Relaxed structures: IrGe4

Films of IrGe4 with (001) faces were cut to different thicknesses. Each has the bulk's composition, and bare surfaces. The in-plane lattice was held at the bulk's, and all atoms relaxed.

IrGe4 (Ccce), relaxed in PBEsol:
{"group": "Ccce", "origin": 2, "cell": {"a": 5.708, "b": 10.515, "c": 5.69}, "sites": [["Ge", "16i", 0.1703, 0.1156, 0.5832], ["Ir", "4a", 0, 0.25, 0.25]]}

The (001) surface of IrGe4 (Ccce), 5.7 Å film, relaxed in r2SCAN:
10
Lattice="6.0287 0.045 0 -2.7086 4.9873 0 0 0 17.7416" pbc="T T F"
Ge 0.501 2.046 6.894
Ge 2.819 2.987 6.894
Ge 3.82 0.937 7.773
Ge -0.5 4.096 7.773
Ir 0 0 8.187
Ir -1.354 2.494 9.554
Ge 0.854 1.602 9.968
Ge 2.466 3.43 9.968
Ge 4.173 0.493 10.848
Ge -0.853 4.539 10.848

The (001) surface of IrGe4 (Ccce), 5.7 Å film, relaxed in PBEsol:
10
Lattice="5.9828 0.0011 0 -2.7245 5.0166 0 0 0 17.7416" pbc="T T F"
Ge 0.459 2.024 6.877
Ge 2.8 2.994 6.877
Ge 3.785 0.923 7.758
Ge -0.527 4.095 7.758
Ir 0 0 8.209
Ir -1.362 2.508 9.533
Ge 0.835 1.586 9.984
Ge 2.423 3.431 9.984
Ge 4.162 0.485 10.865
Ge -0.904 4.533 10.865

The (001) surface of IrGe4 (Ccce), 8.5 Å film, relaxed in r2SCAN:
15
Lattice="6.0287 0.045 0 -2.7086 4.9873 0 0 0 20.5857" pbc="T T F"
Ge 0.488 2.147 6.637
Ge 2.832 2.885 6.637
Ir 0 0 7.521
Ge 3.875 1.038 8.258
Ge -0.555 3.994 8.258
Ge 0.786 1.574 9.376
Ge 2.535 3.458 9.376
Ir -1.354 2.494 10.293
Ge 4.281 0.243 11.21
Ge -0.961 4.789 11.21
Ge 0.339 2.347 12.328
Ge 2.981 2.685 12.328
Ir 0 0 13.065
Ge 3.962 0.805 13.949
Ge -0.642 4.227 13.949

The (001) surface of IrGe4 (Ccce), 8.5 Å film, relaxed in PBEsol:
15
Lattice="5.9828 0.0011 0 -2.7245 5.0166 0 0 0 20.5857" pbc="T T F"
Ge 0.431 2.167 6.662
Ge 2.827 2.851 6.662
Ir 0 0 7.533
Ge 3.851 1.027 8.291
Ge -0.593 3.99 8.291
Ge 0.783 1.541 9.398
Ge 2.476 3.476 9.398
Ir -1.362 2.508 10.293
Ge 4.264 0.184 11.187
Ge -1.006 4.834 11.187
Ge 0.3 2.347 12.295
Ge 2.958 2.671 12.295
Ir 0 0 13.053
Ge 3.931 0.819 13.924
Ge -0.672 4.199 13.924

The (001) surface of IrGe4 (Ccce), 11.4 Å film, relaxed in r2SCAN:
20
Lattice="6.0287 0.045 0 -2.7086 4.9873 0 0 0 23.4297" pbc="T T F"
Ge 0.482 2.163 6.7
Ge 2.838 2.869 6.7
Ir 0 0 7.534
Ge 3.889 1.016 8.309
Ge -0.568 4.016 8.309
Ge 0.797 1.565 9.41
Ge 2.523 3.467 9.41
Ir -1.354 2.494 10.285
Ge 4.295 0.221 11.218
Ge -0.975 4.811 11.218
Ge 0.38 2.318 12.212
Ge 2.94 2.715 12.212
Ir 0 0 13.144
Ge 3.877 0.974 14.02
Ge -0.557 4.059 14.02
Ge 0.786 1.523 15.121
Ge 2.534 3.509 15.121
Ir -1.354 2.494 15.895
Ge 4.192 0.376 16.73
Ge -0.872 4.657 16.73

The (001) surface of IrGe4 (Ccce), 11.4 Å film, relaxed in PBEsol:
20
Lattice="5.9828 0.0011 0 -2.7245 5.0166 0 0 0 23.4297" pbc="T T F"
Ge 0.43 2.183 6.717
Ge 2.829 2.835 6.717
Ir 0 0 7.544
Ge 3.857 1.006 8.325
Ge -0.599 4.011 8.325
Ge 0.783 1.536 9.422
Ge 2.475 3.482 9.422
Ir -1.362 2.508 10.286
Ge 4.278 0.181 11.226
Ge -1.02 4.837 11.226
Ge 0.342 2.329 12.204
Ge 2.916 2.689 12.204
Ir 0 0 13.144
Ge 3.837 0.974 14.008
Ge -0.579 4.044 14.008
Ge 0.763 1.503 15.105
Ge 2.495 3.515 15.105
Ir -1.362 2.508 15.886
Ge 4.191 0.326 16.713
Ge -0.933 4.691 16.713
